Relaxed surfaces of Rh6CuIn5 (Cmmm)

Miller indices refer to the conventional cell with roughly a = 4.5 Å, b = 13.6 Å, c = 6.4 Å. A slab's termination, or an adsorbate's site, needn't be the most stable one. Unless it was free, the lattice is the bulk crystal's, which may come from another functional.

A (010) slab (2 Cu, 10 In and 12 Rh atoms), relaxed in RPBE:
24
Lattice="4.5557 0 0 0 6.4459 0 0 0 25.7508" pbc="T T F"
In 0 3.223 6.975
In 0 0 7.116
Rh 2.278 1.586 7.363
Rh 2.278 4.86 7.363
Rh 0 1.596 9.44
Rh 0 4.85 9.44
Cu 2.278 0 9.491
In 2.278 3.223 9.494
In 0 0 11.639
Rh 2.278 1.584 11.75
In 0 3.223 11.722
Rh 2.278 4.862 11.75
Rh 0 1.584 14.001
In 2.278 3.223 14.029
Rh 0 4.862 14.001
In 2.278 0 14.112
Cu 0 0 16.26
Rh 2.278 1.596 16.311
In 0 3.223 16.257
Rh 2.278 4.85 16.311
Rh 0 1.586 18.388
Rh 0 4.86 18.388
In 2.278 0 18.635
In 2.278 3.223 18.776

A (010) slab with O added as an adsorbate (4 Cu, 20 In, 1 O and 24 Rh atoms), relaxed in RPBE with the first 24 atoms held:
49
Lattice="4.5557 6.4459 0 -4.5557 6.4459 0 0 0 25.7508" pbc="T T F"
In 0 3.223 5.725
In 0 9.669 5.725
In 0 0 5.866
In 0 6.446 5.866
Rh -2.278 4.86 6.113
Rh 2.278 4.86 6.113
Rh -2.278 8.032 6.113
Rh 2.278 8.032 6.113
Rh 0 1.596 8.19
In -2.278 3.223 8.244
In 2.278 3.223 8.244
Rh 0 4.85 8.19
Cu -2.278 6.446 8.241
Cu 2.278 6.446 8.241
Rh 0 8.042 8.19
Rh 0 11.296 8.19
In 0 0 10.389
In 0 6.446 10.389
In 0 3.223 10.472
Rh -2.278 4.862 10.5
Rh 2.278 4.862 10.5
Rh -2.278 8.03 10.5
Rh 2.278 8.03 10.5
In 0 9.669 10.472
Rh 0.001 1.586 12.74
Rh 0.001 4.86 12.74
Rh 0 8.029 12.757
In -2.274 9.669 12.776
In 2.276 9.669 12.78
Rh 0 11.309 12.757
In -2.276 6.436 12.871
In 2.28 6.456 12.871
Cu 0.004 0.063 15.004
In -0.001 3.223 14.982
Cu 0.004 6.382 15.004
In 0.001 9.669 15.008
Rh -2.274 4.829 15.091
Rh 2.273 4.857 15.057
Rh -2.283 8.035 15.057
Rh 2.282 8.063 15.091
Rh -0.01 7.908 17.09
Rh -0.01 11.43 17.09
Rh 0.089 1.704 17.211
Rh 0.089 4.742 17.211
In -2.261 6.423 17.4
In 2.294 6.469 17.4
In -2.09 9.669 17.489
In 1.932 9.669 17.709
O -0.609 3.223 18.446

A (010) slab with O added as an adsorbate (4 Cu, 20 In, 1 O and 24 Rh atoms), relaxed in RPBE with the first 24 atoms held:
49
Lattice="4.5557 6.4459 0 -4.5557 6.4459 0 0 0 25.7508" pbc="T T F"
In 0 3.223 5.725
In 0 9.669 5.725
In 0 0 5.866
In 0 6.446 5.866
Rh -2.278 4.86 6.113
Rh 2.278 4.86 6.113
Rh -2.278 8.032 6.113
Rh 2.278 8.032 6.113
Rh 0 1.596 8.19
In -2.278 3.223 8.244
In 2.278 3.223 8.244
Rh 0 4.85 8.19
Cu -2.278 6.446 8.241
Cu 2.278 6.446 8.241
Rh 0 8.042 8.19
Rh 0 11.296 8.19
In 0 0 10.389
In 0 6.446 10.389
In 0 3.223 10.472
Rh -2.278 4.862 10.5
Rh 2.278 4.862 10.5
Rh -2.278 8.03 10.5
Rh 2.278 8.03 10.5
In 0 9.669 10.472
Rh 0.002 1.586 12.742
Rh 0.002 8.029 12.735
Rh -0.001 11.313 12.748
In -2.277 3.229 12.787
Rh 0 4.854 12.752
In -2.278 9.661 12.784
In -2.275 6.448 12.869
In 2.276 6.443 12.862
Cu -0.003 0.02 15.005
In 0.001 3.204 15.015
Cu 0.006 6.442 14.992
In 0.002 9.666 14.986
Rh 2.277 4.835 15.057
Rh -2.275 4.868 15.082
Rh -2.291 8.027 15.099
Rh 2.298 8.041 15.055
Rh 0.024 4.852 17.117
Rh 0.088 8.027 17.091
Rh 0.028 11.32 17.098
Rh -0.084 1.581 17.188
In 2.285 6.427 17.372
In -2.281 3.235 17.52
In -2.19 6.437 17.464
In -2.164 9.697 17.581
O -3.154 8.045 18.614

A (010) slab (4 Cu, 20 In and 24 Rh atoms), relaxed in RPBE with the first 24 atoms held:
48
Lattice="4.5557 6.4459 0 -4.5557 6.4459 0 0 0 25.7508" pbc="T T F"
In 0 3.223 5.725
In 0 9.669 5.725
In 0 0 5.866
In 0 6.446 5.866
Rh -2.278 4.86 6.113
Rh 2.278 4.86 6.113
Rh -2.278 8.032 6.113
Rh 2.278 8.032 6.113
Rh 0 1.596 8.19
In -2.278 3.223 8.244
In 2.278 3.223 8.244
Rh 0 4.85 8.19
Cu -2.278 6.446 8.241
Cu 2.278 6.446 8.241
Rh 0 8.042 8.19
Rh 0 11.296 8.19
In 0 0 10.389
In 0 6.446 10.389
In 0 3.223 10.472
Rh -2.278 4.862 10.5
Rh 2.278 4.862 10.5
Rh -2.278 8.03 10.5
Rh 2.278 8.03 10.5
In 0 9.669 10.472
Rh 0 1.585 12.75
Rh 0 4.861 12.75
In 2.277 3.223 12.779
Rh -0.001 8.031 12.751
In 2.277 9.669 12.779
Rh -0.001 11.307 12.751
In -2.279 6.446 12.859
In 2.277 6.446 12.859
In -0.003 3.223 15.004
Cu -0.003 6.446 15.008
Cu 4.552 6.446 15.008
In -0.002 9.669 15.006
Rh -2.281 4.852 15.057
Rh 2.275 4.851 15.057
Rh -2.28 8.041 15.057
Rh 2.274 8.04 15.057
Rh -0.008 1.586 17.134
Rh -0.008 4.86 17.134
Rh -0.008 8.032 17.136
Rh -0.008 11.305 17.136
In -2.286 6.446 17.383
In 2.27 6.446 17.383
In 2.269 3.223 17.525
In 2.271 9.669 17.524

A (010) slab with O2H added as an adsorbate (4 Cu, 1 H, 20 In, 2 O and 24 Rh atoms), relaxed in RPBE with the first 24 atoms held:
51
Lattice="4.5557 6.4459 0 -4.5557 6.4459 0 0 0 25.7508" pbc="T T F"
In 0 3.223 5.725
In 0 9.669 5.725
In 0 0 5.866
In 0 6.446 5.866
Rh -2.278 4.86 6.113
Rh 2.278 4.86 6.113
Rh -2.278 8.032 6.113
Rh 2.278 8.032 6.113
Rh 0 1.596 8.19
In -2.278 3.223 8.244
In 2.278 3.223 8.244
Rh 0 4.85 8.19
Cu -2.278 6.446 8.241
Cu 2.278 6.446 8.241
Rh 0 8.042 8.19
Rh 0 11.296 8.19
In 0 0 10.389
In 0 6.446 10.389
In 0 3.223 10.472
Rh -2.278 4.862 10.5
Rh 2.278 4.862 10.5
Rh -2.278 8.03 10.5
Rh 2.278 8.03 10.5
In 0 9.669 10.472
Rh 0.01 4.861 12.747
Rh 0.008 11.306 12.737
Rh 0.001 1.595 12.756
In -2.271 3.223 12.781
Rh 0.003 8.024 12.751
In -2.274 9.672 12.783
In -2.276 6.447 12.859
In 2.285 6.442 12.867
In 0.012 3.253 15.022
Cu -4.546 6.448 14.982
Cu 0.007 6.412 15.021
In 0.014 9.671 14.984
Rh -2.239 4.858 15.065
Rh 2.289 4.852 15.088
Rh -2.278 8.044 15.054
Rh 2.281 8.045 15.058
Rh -0.005 1.583 17.101
Rh -0.003 8.02 17.105
Rh -0.011 11.319 17.092
Rh -0.101 4.834 17.251
In -2.304 6.451 17.382
In 2.285 6.456 17.394
In -2.22 9.651 17.549
In 2.222 9.658 17.516
O 0.86 4.328 19.085
O 1.56 5.509 19.75
H 0.772 6.021 20.023

A (010) slab with O2H added as an adsorbate (4 Cu, 1 H, 20 In, 2 O and 24 Rh atoms), relaxed in RPBE with the first 24 atoms held:
51
Lattice="4.5557 6.4459 0 -4.5557 6.4459 0 0 0 25.7508" pbc="T T F"
In 0 3.223 5.725
In 0 9.669 5.725
In 0 0 5.866
In 0 6.446 5.866
Rh -2.278 4.86 6.113
Rh 2.278 4.86 6.113
Rh -2.278 8.032 6.113
Rh 2.278 8.032 6.113
Rh 0 1.596 8.19
In -2.278 3.223 8.244
In 2.278 3.223 8.244
Rh 0 4.85 8.19
Cu -2.278 6.446 8.241
Cu 2.278 6.446 8.241
Rh 0 8.042 8.19
Rh 0 11.296 8.19
In 0 0 10.389
In 0 6.446 10.389
In 0 3.223 10.472
Rh -2.278 4.862 10.5
Rh 2.278 4.862 10.5
Rh -2.278 8.03 10.5
Rh 2.278 8.03 10.5
In 0 9.669 10.472
Rh 0.005 1.584 12.746
Rh 0.002 8.031 12.736
Rh -0.005 11.314 12.745
In -2.276 3.227 12.783
Rh -0.003 4.851 12.762
In -2.281 9.663 12.782
In -2.276 6.447 12.867
In 2.274 6.449 12.856
Cu -0.006 0.019 14.998
In -0.001 3.189 15.026
Rh 2.261 4.849 15.044
Cu 0.002 6.446 14.994
In 0.005 9.667 14.974
Rh -2.282 4.858 15.071
Rh -2.279 8.031 15.091
Rh 2.307 8.041 15.065
Rh -0.022 4.842 17.122
Rh -0.025 8.047 17.094
Rh -0.018 11.318 17.083
Rh -0.121 1.538 17.231
In -2.255 6.442 17.432
In 2.204 6.431 17.373
In -2.254 9.692 17.504
In 2.232 9.67 17.524
O -3.712 7.489 19.064
O 1.498 2.224 19.768
H 0.695 2.726 20.014

A (010) slab with O2H added as an adsorbate (4 Cu, 1 H, 20 In, 2 O and 24 Rh atoms), relaxed in RPBE with the first 24 atoms held:
51
Lattice="4.5557 6.4459 0 -4.5557 6.4459 0 0 0 25.7508" pbc="T T F"
In 0 3.223 5.725
In 0 9.669 5.725
In 0 0 5.866
In 0 6.446 5.866
Rh -2.278 4.86 6.113
Rh 2.278 4.86 6.113
Rh -2.278 8.032 6.113
Rh 2.278 8.032 6.113
Rh 0 1.596 8.19
In -2.278 3.223 8.244
In 2.278 3.223 8.244
Rh 0 4.85 8.19
Cu -2.278 6.446 8.241
Cu 2.278 6.446 8.241
Rh 0 8.042 8.19
Rh 0 11.296 8.19
In 0 0 10.389
In 0 6.446 10.389
In 0 3.223 10.472
Rh -2.278 4.862 10.5
Rh 2.278 4.862 10.5
Rh -2.278 8.03 10.5
Rh 2.278 8.03 10.5
In 0 9.669 10.472
Rh -0.002 4.87 12.747
Rh 0.005 8.023 12.741
Rh 0 1.596 12.77
In -2.276 3.227 12.776
In -2.278 9.665 12.779
Rh -0.002 11.297 12.758
In -2.282 6.448 12.855
In 2.285 6.442 12.856
In 0 3.274 15.025
Cu 4.55 6.442 15.012
Cu 0.009 6.452 15.004
Rh 2.291 8.053 15.043
In -0.003 9.631 15.007
Rh 2.263 4.836 15.057
Rh -2.286 4.857 15.057
Rh -2.279 8.035 15.062
Rh 0.029 1.636 17.126
Rh 0.028 11.247 17.12
Rh 0.108 4.964 17.222
Rh 0.079 8.004 17.178
In 2.408 6.454 17.338
In -2.351 6.44 17.36
In -2.24 3.224 17.489
In -2.254 9.673 17.509
O -0.863 5.693 19.047
O -0.138 6.98 19.446
H -0.803 7.377 20.045

A (010) slab (2 Cu, 10 In and 12 Rh atoms), relaxed in r2SCAN:
24
Lattice="4.473 0 0 0 6.3261 0 0 0 25.5405" pbc="T T F"
In 0 3.163 6.996
In 0 0 7.119
Rh 2.237 1.554 7.36
Rh 2.237 4.772 7.36
Cu 2.237 0 9.447
Rh 0 1.559 9.4
Rh 0 4.767 9.4
In 2.237 3.163 9.45
In 0 0 11.565
In 0 3.163 11.638
Rh 2.237 1.554 11.658
Rh 2.237 4.772 11.658
Rh 0 1.554 13.882
In 2.237 3.163 13.903
Rh 0 4.772 13.882
In 2.237 0 13.975
Cu 0 0 16.093
Rh 2.237 1.559 16.141
In 0 3.163 16.09
Rh 2.237 4.767 16.141
Rh 0 1.554 18.181
Rh 0 4.772 18.181
In 2.237 0 18.422
In 2.237 3.163 18.545

A (100) slab (5 Cu, 25 In and 30 Rh atoms), relaxed in r2SCAN:
60
Lattice="6.3261 0 0 0 13.4178 0 0 0 23.2861" pbc="T T F"
In 3.163 2.242 6.976
In 3.163 6.709 7.047
In 3.163 11.176 6.976
In 0 2.183 7.05
In 0 11.235 7.05
Rh 1.533 4.469 7.278
Rh 4.793 4.469 7.278
Cu 0 6.709 7.323
Rh 1.533 8.949 7.278
Rh 4.793 8.949 7.278
Rh 1.579 0 7.352
Rh 4.748 0 7.352
Cu 0 0 9.432
Rh 1.548 2.211 9.394
Rh 4.779 2.211 9.394
In 3.163 4.442 9.388
In 0 4.533 9.443
Rh 1.593 6.709 9.421
Rh 4.734 6.709 9.421
In 0 8.885 9.443
In 3.163 8.976 9.388
Rh 1.548 11.207 9.394
Rh 4.779 11.207 9.394
In 3.163 0 9.459
Rh 1.548 0 11.643
Rh 4.778 0 11.643
In 0 2.187 11.643
In 3.163 2.245 11.643
Rh 1.571 4.485 11.643
Rh 4.755 4.485 11.643
Cu 0 6.709 11.643
In 3.163 6.709 11.643
Rh 1.571 8.933 11.643
Rh 4.755 8.933 11.643
In 0 11.23 11.643
In 3.163 11.173 11.643
In 3.163 0 13.827
In 0 4.533 13.843
In 0 8.885 13.843
Cu 0 0 13.854
Rh 1.548 2.211 13.892
Rh 4.779 2.211 13.892
In 3.163 4.442 13.898
Rh 1.593 6.709 13.865
Rh 4.734 6.709 13.865
In 3.163 8.976 13.898
Rh 1.548 11.207 13.892
Rh 4.779 11.207 13.892
Rh 1.579 0 15.934
Rh 4.748 0 15.934
Rh 1.533 4.469 16.008
Rh 4.793 4.469 16.008
Cu 0 6.709 15.963
Rh 1.533 8.949 16.008
Rh 4.793 8.949 16.008
In 0 2.183 16.236
In 3.163 6.709 16.239
In 0 11.235 16.236
In 3.163 2.242 16.31
In 3.163 11.176 16.31

A (132) slab (5 Cu, 25 In and 30 Rh atoms), relaxed in r2SCAN:
60
Lattice="9.4883 0 0 3.1622 8.9461 0 0 0 23.3506" pbc="T T F"
In 4.653 3.373 7.032
In 4.75 7.763 7.033
In 11.07 7.857 7.03
In 8.016 3.372 7.083
In 7.891 7.821 7.094
Rh 3.1 1.118 7.324
Rh 9.551 1.098 7.314
Rh 6.323 1.157 7.274
Cu 1.557 3.367 7.348
Rh 3.116 5.594 7.339
Rh 6.375 5.549 7.367
Rh 9.472 5.635 7.372
In 4.752 1.128 9.429
In 7.907 1.108 9.424
Rh 3.156 3.358 9.432
Rh 6.354 3.389 9.405
Rh 9.465 3.378 9.448
Rh 6.332 7.803 9.437
Rh 9.468 7.806 9.437
In 1.572 1.09 9.493
In 4.775 5.623 9.473
Cu 7.911 5.593 9.469
In 11.028 5.578 9.461
Rh 3.166 7.812 9.45
In 7.862 7.802 11.642
Rh 3.156 1.093 11.681
Rh 6.344 1.099 11.676
Rh 9.478 1.105 11.696
In 1.576 3.359 11.693
In 4.75 3.351 11.657
In 7.907 3.355 11.675
Rh 3.169 5.617 11.67
Rh 6.335 5.605 11.655
Rh 9.469 5.61 11.675
Cu 4.744 7.828 11.675
In 11.113 7.854 11.709
In 1.551 1.086 13.877
In 4.785 1.132 13.89
Cu 7.902 1.117 13.882
Rh 6.349 3.332 13.902
Rh 9.46 3.321 13.945
Rh 3.169 3.352 13.918
In 4.754 5.62 13.857
In 7.907 5.602 13.927
In 11.062 5.581 13.922
Rh 6.322 7.844 13.9
Rh 3.155 7.853 13.913
Rh 9.508 7.85 13.913
Rh 3.209 1.116 16.012
Rh 6.341 1.075 15.979
Rh 9.438 1.161 15.984
Cu 4.768 3.343 16.003
Rh 3.225 5.591 16.026
Rh 6.262 5.612 16.037
Rh 9.491 5.552 16.076
In 1.672 3.337 16.318
In 7.797 3.337 16.268
In 7.906 7.799 16.321
In 11.085 7.835 16.256
In 4.737 7.893 16.318

A (112) slab (5 Cu, 25 In and 30 Rh atoms), relaxed in r2SCAN with the first 20 atoms held:
60
Lattice="7.0719 0 0 -2.8292 10.5853 0 0 0 26.1997" pbc="T T F"
In 2.06 0.551 11.391
Rh 1.402 3.195 11.422
In 0.716 5.862 11.405
Rh -0.012 8.518 11.381
Cu 6.365 1.701 12.249
In 4.95 6.994 12.249
Rh 4.243 9.645 12.242
Rh 5.657 4.342 12.255
Rh 4.255 0.207 13.076
In 3.597 2.852 13.106
Rh 2.84 5.469 13.117
In 2.112 8.125 13.092
Rh 1.402 1.335 13.917
In 0.646 3.953 13.927
In -0.699 9.264 13.941
Rh -0.012 6.597 13.958
Rh 5.657 2.462 14.778
Cu 4.95 5.103 14.785
Rh 4.243 7.745 14.791
In 3.535 10.396 14.785
In 0.709 0.121 7.207
Rh -0.154 2.768 7.399
Cu -0.789 5.47 7.457
Rh -1.583 8.109 7.504
In 4.853 1.175 7.872
In 3.496 6.479 7.857
Rh 4.325 3.913 8.125
Rh 2.923 9.204 8.216
In 2.146 2.476 8.7
In 0.713 7.746 8.673
Rh 1.376 5.102 8.853
Rh -0.029 10.369 8.908
Rh 0.009 0.951 9.753
In -0.717 3.581 9.803
Rh -1.419 6.318 9.769
Cu -2.121 8.907 9.815
In 3.514 4.729 10.542
Rh 2.832 7.376 10.524
Rh 4.22 2.054 10.562
In 2.163 10.048 10.585
In 3.527 0.921 15.631
Rh 2.865 3.607 15.635
In 2.194 6.222 15.637
Rh 1.43 8.876 15.661
In 0.717 2.072 16.444
Rh -0.028 4.711 16.446
In -0.737 7.324 16.417
Rh -1.445 9.979 16.474
Rh 5.641 0.504 17.31
Rh 4.25 5.847 17.32
Cu 3.494 8.501 17.329
In 4.93 3.187 17.417
Rh 1.443 6.961 18.045
Rh 2.799 1.627 18.086
In 2.223 4.37 18.346
In 0.834 9.595 18.351
Rh -1.44 8.2 18.743
Rh 0.083 2.909 18.836
In 0.609 0.19 19.027
In -0.703 5.573 19.049
